Relaxed structures from a DFT study of interstitial H in amorphous In2O3

They can include metastable forms and reference structures, such as a clean host or a free molecule. Learned potentials proposed many of the starting structures, and made any amorphous part.

A periodic cell (1 H, 72 In and 108 O atoms, charge +1), relaxed in r2SCAN:
181
Lattice="13.4645 0 0 0 13.4645 0 0 0 13.4645" pbc="T T T"
O 0.593 4.313 0.146
In 7.104 0.021 0.245
O 8.418 1.673 0.226
O 2.821 1.982 0.199
In 0.921 0.705 0.313
In 7.757 5.116 0.312
In 10.43 1.04 0.387
In 4.755 3.008 0.532
In 0.025 6.465 0.509
O 11.492 5.754 0.604
In 10.458 7.648 0.632
O 4.232 7.905 0.58
O 5.593 11.946 0.593
In 3.9 13.417 0.552
In 8.932 10.628 0.695
In 3.34 6.048 0.941
In 6.376 7.826 0.921
O 12.511 8.256 0.949
O 2.038 12.487 0.948
O 12.372 0.353 1.04
O 11.383 2.889 1.108
O 9.957 12.509 1.19
O 8.544 6.967 1.281
O 6.056 5.795 1.501
O 13.038 10.954 1.632
O 10.189 9.429 1.81
O 2.046 9.232 1.891
O 3.509 4.164 1.982
In 1.385 3.816 2.144
O 8.834 4.384 2.142
O 1.348 5.954 2.112
O 6.036 2.998 2.249
O 7.221 0.421 2.32
O 0.955 1.769 2.253
In 10.991 4.617 2.251
In 8.14 2.457 2.413
In 11.733 12.32 2.441
O 4.027 0.789 2.494
O 5.909 9.048 2.581
In 5.942 11.139 2.553
In 1.682 11.216 2.564
O 8.034 11.081 2.67
O 9.991 1.355 2.774
In 12.283 1.808 2.791
In 12.524 9.198 2.802
In 3.893 8.829 2.935
O 3.855 10.995 3.078
In 5.224 4.948 3.192
O 3.826 6.694 3.158
In 8.898 13.006 3.22
O 12.773 3.838 3.285
In 8.494 6.303 3.302
In 5.682 1.246 3.667
O 10.525 5.976 3.737
In 2.401 1.218 3.79
O 12.541 0.107 3.894
In 1.877 6.925 3.899
In 9.324 9.76 3.871
O 10.434 11.671 3.977
O 0.042 7.823 4.134
O 1.942 12.686 4.135
O 0.167 10.7 4.206
O 8.197 8.105 4.304
O 5.925 12.472 4.263
O 11.161 8.981 4.383
O 7.388 2.243 4.501
O 1.862 3.107 4.505
O 6.903 5.689 4.455
O 2.686 8.814 4.798
In 3.887 12.124 4.866
O 4.902 3.907 4.963
In 11.634 7.122 5.12
O 4.167 0.825 5.199
In 0.049 3.896 5.293
In 0.121 12.56 5.379
O 8.591 13.183 5.368
O 1.63 5.552 5.471
O 5.643 9.953 5.584
In 6.9 4.046 5.727
In 6.721 8.129 5.7
In 0.655 9.355 5.738
In 6.929 11.645 5.899
In 3.14 4.101 5.953
O 8.653 10.529 5.981
In 10.285 12.082 6.066
O 12.016 2.705 6.163
O 12.46 5.448 6.175
In 8.422 1.535 6.332
O 8.932 3.549 6.381
O 1.213 0.561 6.465
O 4.996 7.313 6.572
In 3.892 9.174 6.603
In 10.746 4.351 6.737
O 10.078 6.532 6.738
O 12.854 7.99 6.789
O 3.441 11.488 6.776
O 11.98 13.115 6.776
O 6.55 2.294 7.125
In 4.795 1.121 7.172
O 0.539 11.059 7.215
In 1.17 6.529 7.282
O 1.946 8.52 7.343
O 3.616 2.771 7.422
O 10.834 10.747 7.541
In 13.095 1.505 7.55
O 6.89 5.174 7.622
O 7.695 8.357 7.589
O 6.202 12.728 7.561
O 2.967 5.423 7.835
O 0.762 3.402 7.999
In 1.965 12.726 7.954
O 8.971 0.665 8.144
In 8.47 6.536 8.074
In 9.079 9.833 8.103
In 11.613 7.093 8.204
In 4.963 6.077 8.255
O 4.602 9.617 8.536
In 12.297 11.776 8.568
In 4.666 11.632 8.746
O 3.806 0.143 8.75
O 10.968 5.034 8.769
In 6.828 3.351 8.915
O 0.022 6.386 9.02
In 1.229 9.627 8.994
In 2.732 3.63 9.069
O 0.266 13.411 9.066
O 10.3 8.35 9.217
O 12.035 2.201 9.328
In 12.931 4.237 9.447
In 7.412 13.198 9.369
O 2.419 11.293 9.52
O 8.546 11.304 9.534
O 5.124 4.32 9.592
In 10.113 1.45 9.744
O 12.821 10.049 9.822
O 8.738 3.206 9.891
O 6.39 1.618 10.094
O 8.349 6.289 10.105
O 11.204 12.923 10.08
O 4.78 6.817 10.183
O 2.263 8.33 10.264
In 4.388 8.788 10.409
O 5.747 12.3 10.501
O 1.407 4.628 10.586
O 3.157 2.417 10.665
In 9.829 4.921 10.681
In 4.546 0.863 10.831
O 6.45 9.283 10.772
In 12.83 0.676 10.873
In 1.234 6.698 10.887
In 11.392 8.918 10.944
O 8.674 0.494 11.007
O 11.884 4.758 11.233
In 9.637 12.018 11.173
In 7.877 7.961 11.445
In 5.344 5.285 11.493
H 12.224 6.417 11.49
O 12.709 7.277 11.612
In 2.181 11.593 11.579
In 7.863 2.477 11.794
O 11.094 1.679 11.927
O 3.932 10.134 12.027
O 3.33 13.16 12.007
O 9.882 7.965 12.099
O 0.283 12.694 12.145
O 0.346 2.047 12.159
In 2.087 3.362 12.213
O 10.938 10.642 12.226
In 6.096 10.821 12.158
O 1.062 10.03 12.382
O 9.114 4.191 12.476
O 6.725 6.597 12.513
O 6.379 3.765 12.639
O 8.046 11.88 12.654
In 12.229 3.44 12.768
O 3.77 4.691 12.775
O 1.815 6.972 12.945
O 5.475 1.145 13.005
In 12.848 11.012 13.025
In 2.571 8.961 13.309
O 7.381 9.377 13.347

A periodic cell (1 H, 72 In and 108 O atoms, charge +1), relaxed in HSE06:
181
Lattice="13.4645 0 0 0 13.4645 0 0 0 13.4645" pbc="T T T"
O 0.583 4.303 0.138
In 7.092 0.024 0.249
O 8.409 1.66 0.213
O 2.821 1.993 0.194
In 0.914 0.709 0.307
In 7.757 5.122 0.309
In 10.415 1.042 0.398
In 4.758 3.022 0.526
In 0.002 6.458 0.543
O 4.228 7.834 0.453
In 3.898 13.441 0.548
O 11.478 5.778 0.612
In 10.445 7.669 0.638
O 5.584 11.962 0.606
In 8.867 10.634 0.728
In 3.315 6.043 0.931
In 6.33 7.818 0.899
O 12.364 0.351 1.038
O 12.495 8.245 0.991
O 2.042 12.522 0.968
O 11.383 2.888 1.09
O 9.944 12.507 1.2
O 8.541 6.963 1.274
O 6.057 5.798 1.494
O 13.033 10.958 1.638
O 10.139 9.44 1.798
O 2.099 9.271 1.875
O 3.5 4.173 1.971
In 1.381 3.805 2.105
O 8.832 4.366 2.115
O 1.323 5.928 2.129
O 0.952 1.776 2.242
In 10.971 4.612 2.227
O 7.226 0.427 2.318
O 6.019 2.991 2.25
In 8.124 2.461 2.42
In 11.716 12.315 2.429
O 4.026 0.792 2.496
O 5.835 9.066 2.528
In 5.912 11.144 2.556
In 1.694 11.238 2.565
O 8.002 11.087 2.696
O 9.976 1.356 2.759
In 12.277 1.794 2.768
In 12.553 9.203 2.818
In 3.864 8.843 3.001
O 3.797 6.709 3.121
O 3.84 11.004 3.137
In 5.227 4.949 3.179
In 8.895 13.007 3.216
O 12.743 3.809 3.265
In 8.492 6.316 3.287
In 5.684 1.229 3.657
O 10.516 5.994 3.694
In 2.404 1.23 3.762
O 12.533 0.096 3.872
In 1.871 6.887 3.914
In 9.319 9.75 3.864
O 10.422 11.661 3.967
O 0.063 7.828 4.13
O 1.938 12.716 4.133
O 0.203 10.693 4.216
O 8.159 8.113 4.305
O 5.912 12.473 4.268
O 6.939 5.607 4.389
O 11.156 8.958 4.351
O 7.365 2.229 4.503
O 1.848 3.092 4.518
O 2.694 8.769 4.84
In 3.874 12.158 4.888
O 4.889 3.983 4.983
In 11.64 7.108 5.093
O 4.175 0.843 5.2
In 0.025 3.886 5.25
In 0.12 12.569 5.37
O 8.608 13.193 5.365
O 1.62 5.539 5.498
O 5.646 9.981 5.626
In 6.902 4.041 5.721
In 6.764 8.221 5.771
In 0.665 9.348 5.753
In 6.934 11.674 5.898
In 3.125 4.078 5.956
O 8.636 10.536 5.984
In 10.29 12.075 6.045
O 12.412 5.417 6.095
O 12.051 2.704 6.197
In 8.403 1.53 6.336
O 8.944 3.525 6.358
O 1.202 0.537 6.489
O 5.058 7.354 6.623
In 3.904 9.178 6.632
In 10.746 4.33 6.739
O 10.087 6.52 6.753
O 12.879 7.945 6.764
O 3.443 11.496 6.78
O 11.98 13.101 6.755
O 6.539 2.299 7.128
In 4.785 1.13 7.174
O 0.543 11.053 7.204
In 1.215 6.542 7.304
O 3.612 2.774 7.431
O 1.954 8.53 7.369
O 10.832 10.767 7.528
In 13.104 1.495 7.569
O 6.916 5.168 7.618
O 7.751 8.369 7.626
O 6.206 12.733 7.565
O 2.99 5.414 7.838
In 1.957 12.71 7.959
O 0.767 3.364 8.067
In 8.482 6.529 8.072
In 9.113 9.848 8.125
O 8.939 0.68 8.152
In 11.63 7.076 8.188
In 4.984 6.06 8.259
O 4.576 9.643 8.564
In 12.305 11.77 8.554
O 3.806 0.141 8.743
In 4.673 11.649 8.745
O 10.993 5.012 8.757
In 6.837 3.334 8.917
O 0.032 6.364 9.001
In 1.25 9.628 9.021
In 2.71 3.623 9.068
O 0.257 13.398 9.067
O 10.365 8.368 9.199
O 12.021 2.18 9.338
In 7.415 13.192 9.382
In 12.929 4.225 9.458
O 2.408 11.303 9.53
O 8.566 11.306 9.548
O 5.176 4.333 9.603
In 10.11 1.426 9.736
O 12.841 10.052 9.8
O 8.736 3.191 9.891
O 6.392 1.613 10.108
O 8.43 6.318 10.1
O 11.202 12.916 10.067
O 4.807 6.819 10.173
O 2.263 8.31 10.283
In 4.403 8.776 10.416
O 5.755 12.294 10.495
O 1.41 4.639 10.599
O 3.177 2.435 10.66
In 9.836 4.889 10.667
In 4.547 0.871 10.829
O 6.46 9.271 10.793
In 12.82 0.657 10.872
In 1.212 6.696 10.902
In 11.4 8.941 10.933
O 8.683 0.487 11.002
O 11.876 4.728 11.237
In 9.647 12.021 11.183
In 5.341 5.292 11.501
H 12.202 6.431 11.48
In 7.887 7.956 11.451
O 12.686 7.286 11.576
In 2.204 11.599 11.581
In 7.859 2.483 11.798
O 11.107 1.646 11.946
O 3.942 10.13 12.016
O 3.354 13.157 12.006
O 0.357 2.034 12.146
O 9.87 8.059 12.121
O 0.302 12.704 12.149
In 2.091 3.359 12.204
O 11.004 10.677 12.181
In 6.094 10.816 12.159
O 1.092 10.06 12.408
O 9.086 4.196 12.453
O 6.744 6.586 12.499
O 6.374 3.769 12.643
O 8.042 11.882 12.666
In 12.242 3.403 12.753
O 3.765 4.691 12.768
O 5.47 1.152 13.017
O 1.759 6.976 12.964
In 12.873 11.032 13.029
In 2.583 8.95 13.3
O 7.332 9.391 13.375

A periodic cell (1 H, 72 In and 108 O atoms, charge -1), relaxed in r2SCAN:
181
Lattice="13.4645 0 0 0 13.4645 0 0 0 13.4645" pbc="T T T"
In 7.16 0.1 0.08
O 0.605 4.287 0.098
O 2.856 2.005 0.227
In 0.912 0.621 0.333
O 8.478 1.744 0.306
In 13.461 6.586 0.313
O 4.366 7.78 0.283
In 7.846 5.234 0.353
In 3.921 0.01 0.522
In 10.45 1.01 0.474
In 4.791 3.046 0.489
O 5.632 12.016 0.526
In 10.482 7.676 0.654
In 9.039 10.667 0.66
O 11.566 5.869 0.808
In 6.425 7.879 0.826
In 3.338 6.056 0.878
O 12.551 8.46 0.878
O 2.099 12.495 1.005
O 12.388 0.382 1.136
O 11.408 2.905 1.15
O 9.981 12.51 1.251
O 8.576 7.044 1.36
O 6.124 5.853 1.495
O 13.103 10.987 1.749
O 2.197 9.238 1.904
O 10.228 9.437 1.871
O 3.497 4.206 1.968
O 1.296 5.988 2.036
In 1.355 3.857 2.09
O 7.21 0.394 2.239
O 6.036 3.015 2.221
O 8.864 4.407 2.183
O 0.983 1.793 2.254
In 11.03 4.621 2.323
In 8.149 2.468 2.391
O 5.872 9.154 2.413
O 4.063 0.768 2.501
In 5.951 11.247 2.502
In 11.744 12.33 2.5
In 1.728 11.212 2.61
O 8.042 11.082 2.653
O 10.001 1.345 2.808
In 12.318 1.814 2.84
In 12.482 9.216 2.846
In 5.226 4.984 3.136
O 3.835 6.752 3.076
In 3.96 8.889 3.089
O 3.881 11.046 3.159
In 8.868 13.009 3.239
In 8.507 6.308 3.34
O 12.806 3.826 3.35
In 5.699 1.257 3.674
In 2.439 1.232 3.763
O 10.518 5.953 3.82
In 1.862 6.918 3.82
In 9.299 9.75 3.866
O 12.531 0.117 3.961
O 10.419 11.653 4.008
O 0.037 7.831 4.114
O 1.935 12.722 4.169
O 8.151 8.117 4.308
O 0.202 10.688 4.279
O 5.945 12.507 4.256
O 7.431 2.225 4.437
O 6.878 5.716 4.449
O 11.139 8.976 4.444
O 1.888 3.065 4.572
O 2.686 8.761 4.835
O 4.912 3.893 4.876
In 3.893 12.2 4.933
In 11.668 7.104 5.144
O 4.198 0.863 5.257
In 0.101 3.821 5.372
O 1.693 5.559 5.438
In 0.1 12.533 5.418
O 8.604 13.174 5.414
O 5.621 9.934 5.551
In 6.904 4.04 5.665
In 6.718 8.135 5.744
In 0.685 9.334 5.782
In 3.199 4.093 5.936
In 6.897 11.664 5.902
O 8.576 10.497 5.991
In 10.238 11.95 6.11
O 12.029 2.628 6.192
O 8.98 3.598 6.241
O 12.502 5.397 6.176
In 8.48 1.575 6.294
O 1.129 0.493 6.567
O 4.996 7.319 6.609
In 3.893 9.191 6.645
In 10.795 4.294 6.747
O 10.158 6.513 6.75
O 12.913 7.928 6.786
O 3.371 11.412 6.767
O 11.909 12.991 6.828
O 6.606 2.374 7.008
In 4.859 1.159 7.322
In 1.282 6.527 7.265
O 0.475 10.984 7.282
O 3.66 2.805 7.441
O 1.969 8.529 7.389
O 6.091 12.74 7.501
In 13.006 1.402 7.637
O 6.894 5.165 7.561
O 7.719 8.29 7.613
O 10.709 10.603 7.643
O 3.023 5.395 7.832
O 0.738 3.296 8.023
In 8.503 6.43 7.975
In 1.876 12.623 8.012
O 8.919 0.902 8.204
In 11.75 6.939 8.213
In 8.851 9.9 8.239
In 5.007 6.064 8.293
O 4.668 9.637 8.547
In 12.199 11.663 8.627
O 3.653 0.074 8.73
O 11.04 4.934 8.766
In 4.634 11.646 8.766
In 6.896 3.337 8.892
O 0.142 6.267 8.976
In 2.687 3.613 9.058
In 1.173 9.565 9.076
O 0.152 13.259 9.16
O 8.311 11.622 9.267
In 7.3 13.388 9.347
O 5.932 1.519 9.446
O 11.998 2.068 9.413
H 10.808 7.826 9.364
In 12.938 4.132 9.493
O 2.381 11.219 9.58
O 5.269 4.365 9.656
In 10.027 1.458 9.895
O 12.749 9.971 9.868
O 8.726 3.385 9.972
O 8.513 6.44 9.998
O 4.833 6.856 10.187
O 2.298 8.267 10.244
O 11.015 12.801 10.167
O 9.467 9.472 10.293
In 4.385 8.812 10.429
O 5.653 12.36 10.545
O 3.135 2.416 10.648
O 1.423 4.587 10.599
In 4.444 0.817 10.785
O 6.423 9.335 10.793
In 9.976 5.245 10.858
In 1.172 6.68 10.896
In 12.72 0.493 10.977
In 11.402 8.716 11.049
In 9.544 11.536 10.985
O 8.337 0.787 11.064
O 11.925 4.608 11.252
In 8.037 8.116 11.354
In 5.434 5.373 11.528
In 2.116 11.581 11.632
O 12.871 7.372 11.742
In 8.089 2.723 11.927
O 11.041 1.597 11.991
O 3.942 10.195 12.037
O 3.166 13.231 12.027
O 9.985 7.438 12.102
In 6.098 10.867 12.143
O 0.34 1.917 12.179
In 2.088 3.323 12.214
O 0.155 12.52 12.275
O 6.899 6.661 12.448
O 1.142 9.955 12.439
O 10.881 10.428 12.461
O 9.291 4.338 12.6
O 8.112 11.905 12.567
O 6.487 3.845 12.687
O 3.84 4.655 12.744
In 12.265 3.349 12.788
O 5.47 1.182 12.904
O 1.903 6.948 12.942
In 12.84 10.652 13.162
In 2.695 8.937 13.318
O 7.542 9.398 13.286

A periodic cell (1 H, 72 In and 108 O atoms, charge -1), relaxed in HSE06:
181
Lattice="13.4645 0 0 0 13.4645 0 0 0 13.4645" pbc="T T T"
In 7.146 0.095 0.103
O 0.6 4.278 0.068
O 2.872 2.019 0.209
In 0.9 0.621 0.322
O 8.469 1.73 0.3
In 7.838 5.25 0.342
In 13.442 6.611 0.325
O 4.347 7.784 0.287
In 3.921 0.032 0.517
In 10.437 1.012 0.475
In 4.798 3.062 0.476
O 5.624 12.019 0.542
In 10.468 7.7 0.694
In 8.987 10.681 0.684
O 11.56 5.907 0.838
In 6.398 7.878 0.832
In 3.337 6.06 0.874
O 12.545 8.472 0.913
O 2.101 12.536 1.022
O 12.379 0.377 1.127
O 11.41 2.906 1.122
O 9.968 12.513 1.258
O 8.553 7.043 1.378
O 6.086 5.846 1.456
O 13.098 11.001 1.768
O 2.203 9.284 1.891
O 10.182 9.458 1.858
In 1.349 3.859 2.029
O 3.483 4.214 1.951
O 1.268 5.972 2.047
O 8.866 4.396 2.145
O 7.22 0.406 2.245
O 0.984 1.811 2.231
O 6.022 3.008 2.213
In 11.015 4.616 2.297
In 8.137 2.476 2.39
O 5.829 9.146 2.425
O 4.064 0.779 2.497
In 5.928 11.226 2.509
In 11.723 12.33 2.492
In 1.74 11.24 2.608
O 8.019 11.091 2.673
O 9.992 1.348 2.791
In 12.316 1.804 2.807
In 12.531 9.22 2.864
In 5.229 4.975 3.118
O 3.805 6.748 3.06
In 3.922 8.881 3.091
O 3.869 11.04 3.196
In 8.866 13.015 3.235
O 12.781 3.8 3.32
In 8.52 6.314 3.345
In 2.441 1.243 3.729
In 5.703 1.239 3.663
O 10.516 5.944 3.805
In 1.857 6.875 3.837
O 12.53 0.115 3.933
In 9.297 9.743 3.855
O 10.408 11.648 4.002
O 0.061 7.832 4.123
O 5.932 12.504 4.247
O 1.935 12.748 4.159
O 8.146 8.116 4.34
O 0.233 10.685 4.303
O 7.413 2.217 4.433
O 6.912 5.623 4.364
O 11.137 8.945 4.394
O 1.872 3.029 4.604
O 4.898 3.958 4.894
O 2.7 8.725 4.858
In 3.883 12.217 4.942
In 11.67 7.094 5.131
O 4.214 0.867 5.255
In 0.077 3.816 5.315
In 0.096 12.543 5.399
O 8.617 13.19 5.407
O 1.687 5.536 5.462
O 5.625 9.989 5.607
In 6.905 4.038 5.656
In 6.766 8.262 5.812
In 0.7 9.32 5.797
In 3.186 4.058 5.94
In 6.903 11.708 5.895
O 8.557 10.517 5.987
O 12.471 5.37 6.111
In 10.237 11.951 6.092
O 12.065 2.629 6.217
O 8.993 3.575 6.224
In 8.463 1.576 6.297
O 1.115 0.456 6.585
In 10.798 4.279 6.733
O 5.066 7.371 6.652
In 3.899 9.196 6.659
O 10.171 6.507 6.769
O 12.927 7.892 6.771
O 3.365 11.416 6.761
O 11.915 12.967 6.803
O 6.599 2.386 7.005
In 4.854 1.161 7.324
In 1.319 6.524 7.282
O 0.481 10.954 7.3
O 1.978 8.521 7.403
O 3.655 2.796 7.452
O 6.928 5.175 7.55
O 6.093 12.751 7.503
In 13.015 1.389 7.648
O 7.776 8.325 7.65
O 10.698 10.627 7.63
O 3.05 5.381 7.831
In 8.513 6.452 7.977
In 1.869 12.599 8.015
O 0.746 3.244 8.098
O 8.893 0.909 8.205
In 11.767 6.926 8.21
In 5.029 6.059 8.286
In 8.872 9.938 8.276
O 4.636 9.662 8.567
In 12.208 11.642 8.615
O 3.649 0.063 8.722
O 11.068 4.905 8.74
In 4.641 11.659 8.76
In 6.902 3.326 8.88
O 0.154 6.244 8.961
In 2.67 3.602 9.057
In 1.18 9.561 9.088
O 0.14 13.239 9.157
O 8.317 11.638 9.306
O 5.928 1.514 9.443
O 11.98 2.036 9.411
H 10.837 7.807 9.375
In 7.296 13.39 9.36
In 12.943 4.116 9.499
O 2.36 11.221 9.591
O 5.337 4.392 9.659
O 12.749 9.948 9.848
In 10.027 1.414 9.888
O 8.721 3.366 9.963
O 8.593 6.459 9.995
O 4.83 6.855 10.174
O 11.015 12.786 10.162
O 2.289 8.26 10.26
O 9.485 9.488 10.297
In 4.394 8.804 10.429
O 5.65 12.356 10.54
O 3.164 2.434 10.645
O 1.431 4.597 10.607
In 4.441 0.815 10.776
In 9.95 5.116 10.768
O 6.432 9.322 10.815
In 1.164 6.678 10.908
In 12.716 0.474 10.969
In 9.562 11.531 11.01
O 8.337 0.808 11.052
In 11.406 8.723 11.072
O 11.897 4.553 11.235
In 8.056 8.12 11.367
In 5.438 5.385 11.526
In 2.13 11.581 11.63
O 12.871 7.363 11.751
In 8.072 2.715 11.934
O 11.053 1.562 11.999
O 3.945 10.178 12.03
O 3.192 13.216 12.025
In 6.092 10.861 12.147
O 0.354 1.902 12.164
In 2.101 3.326 12.202
O 9.968 7.566 12.169
O 0.172 12.531 12.274
O 6.899 6.672 12.44
O 10.928 10.466 12.445
O 1.151 9.988 12.47
O 9.252 4.351 12.562
O 8.112 11.915 12.577
O 6.483 3.848 12.678
O 3.846 4.669 12.737
In 12.282 3.312 12.766
O 5.475 1.181 12.91
O 1.885 6.956 12.966
In 12.852 10.686 13.177
In 2.689 8.937 13.316
O 7.48 9.43 13.325

A periodic cell (72 In and 108 O atoms), relaxed in r2SCAN:
180
Lattice="13.4645 0 0 0 13.4645 0 0 0 13.4645" pbc="T T T"
In 7.159 0.086 0.06
O 0.586 4.284 0.096
O 2.83 1.995 0.237
O 4.348 7.721 0.227
In 0.891 0.624 0.342
O 8.454 1.743 0.299
In 7.831 5.237 0.345
In 13.428 6.584 0.329
In 3.914 0.009 0.521
In 10.426 1.025 0.467
In 4.766 3.039 0.499
O 5.631 12.016 0.518
In 10.462 7.695 0.65
In 9.01 10.678 0.658
O 11.541 5.889 0.824
In 6.397 7.885 0.795
O 12.535 8.491 0.827
In 3.276 6.052 0.88
O 2.086 12.483 0.976
O 12.363 0.407 1.127
O 11.372 2.931 1.16
O 9.954 12.523 1.23
O 8.57 7.062 1.308
O 6.206 5.899 1.603
O 13.085 11.004 1.745
O 2.187 9.246 1.887
O 10.224 9.459 1.863
O 3.474 4.21 1.968
O 1.264 5.979 2.042
In 1.326 3.857 2.098
O 7.183 0.413 2.232
O 6.005 3.035 2.234
O 8.829 4.418 2.19
O 0.943 1.807 2.257
In 10.981 4.659 2.348
In 8.12 2.476 2.384
O 5.809 9.157 2.364
O 4.033 0.778 2.498
In 5.917 11.241 2.498
In 11.718 12.35 2.482
O 8.01 11.087 2.633
In 1.714 11.224 2.6
O 9.97 1.357 2.805
In 12.455 9.236 2.825
In 12.277 1.836 2.85
In 5.177 5.005 3.149
O 3.779 6.752 3.081
In 3.924 8.89 3.112
O 3.847 11.045 3.172
In 8.835 13.018 3.223
In 8.399 6.333 3.276
O 12.746 3.863 3.363
In 5.677 1.26 3.664
In 2.412 1.268 3.764
O 10.424 6.044 3.796
In 1.798 6.914 3.835
O 12.51 0.128 3.947
In 9.273 9.77 3.862
O 13.42 7.804 4.046
O 10.387 11.686 3.982
O 1.913 12.754 4.147
O 8.114 8.14 4.266
O 0.215 10.699 4.27
O 5.917 12.505 4.251
O 7.395 2.258 4.443
O 6.836 5.785 4.524
O 11.136 9.068 4.455
O 1.825 3.11 4.551
O 2.637 8.729 4.846
O 4.867 3.941 4.898
In 3.86 12.234 4.922
In 11.567 7.176 5.128
O 4.18 0.891 5.25
In 0.033 3.946 5.365
In 0.091 12.554 5.4
O 8.564 13.169 5.398
O 1.576 5.567 5.5
O 5.603 9.887 5.489
In 6.864 4.06 5.672
In 6.661 8.044 5.686
In 0.696 9.362 5.778
In 3.138 4.071 5.943
In 6.861 11.621 5.885
O 8.57 10.501 5.957
In 10.229 11.986 6.079
O 12.111 2.563 6.156
O 12.172 5.383 6.202
In 8.383 1.546 6.293
O 8.955 3.578 6.278
O 1.161 0.47 6.572
O 4.92 7.292 6.59
In 3.913 9.216 6.644
O 13.049 7.855 6.716
O 3.378 11.417 6.755
O 11.914 13.007 6.812
In 10.795 3.974 6.909
O 6.552 2.4 7.006
O 10.164 7.23 6.994
In 4.833 1.151 7.329
In 1.427 6.617 7.337
O 0.467 10.989 7.289
O 3.589 2.766 7.434
O 2.012 8.609 7.42
O 6.09 12.73 7.487
O 6.929 5.175 7.574
O 7.553 8.296 7.606
O 10.705 10.628 7.583
In 13.062 1.382 7.651
O 3.052 5.377 7.836
O 0.719 3.311 8.049
In 8.495 6.496 7.959
In 1.877 12.596 8.019
In 11.852 6.803 8.052
In 8.874 9.824 8.117
O 8.891 0.9 8.2
In 5.038 6.073 8.287
O 4.668 9.646 8.555
In 12.186 11.652 8.59
O 3.649 0.059 8.743
O 10.973 4.981 8.763
In 4.643 11.647 8.772
In 6.892 3.323 8.898
O 0.149 6.261 8.976
In 2.703 3.61 9.075
In 1.171 9.567 9.112
O 8.307 11.536 9.241
O 0.138 13.254 9.17
O 11.933 2.098 9.338
In 7.307 13.335 9.345
O 5.938 1.494 9.432
In 12.947 4.107 9.54
O 5.258 4.357 9.643
O 2.361 11.217 9.605
O 12.676 9.842 9.757
In 10.004 1.426 9.909
O 8.718 3.381 9.978
O 8.553 6.458 9.979
O 9.562 9.34 10.15
O 4.839 6.851 10.179
O 2.305 8.226 10.224
O 11.004 12.771 10.15
In 4.393 8.805 10.428
O 5.663 12.349 10.548
O 1.418 4.586 10.607
O 3.144 2.417 10.663
In 4.457 0.816 10.788
O 6.437 9.323 10.787
In 9.939 5.217 10.874
In 1.174 6.671 10.919
In 9.551 11.444 10.927
In 12.697 0.461 10.987
O 8.303 0.785 11.063
In 11.4 8.701 11.077
O 11.891 4.577 11.247
In 8.035 8.094 11.329
In 5.399 5.366 11.529
O 12.832 7.324 11.697
In 2.116 11.588 11.659
In 8.043 2.715 11.925
O 11.034 1.583 11.974
O 3.946 10.182 12.037
O 3.176 13.233 12.023
O 9.976 7.425 12.092
In 6.106 10.857 12.137
O 0.321 1.909 12.165
In 2.073 3.308 12.222
O 0.137 12.501 12.283
O 6.881 6.646 12.437
O 1.129 9.93 12.392
O 10.878 10.402 12.414
O 8.12 11.886 12.528
O 9.267 4.314 12.609
O 6.457 3.853 12.7
In 12.25 3.338 12.803
O 3.81 4.652 12.751
O 5.464 1.187 12.904
O 1.853 6.96 12.956
In 12.838 10.627 13.169
In 2.695 8.938 13.314
O 7.539 9.392 13.268
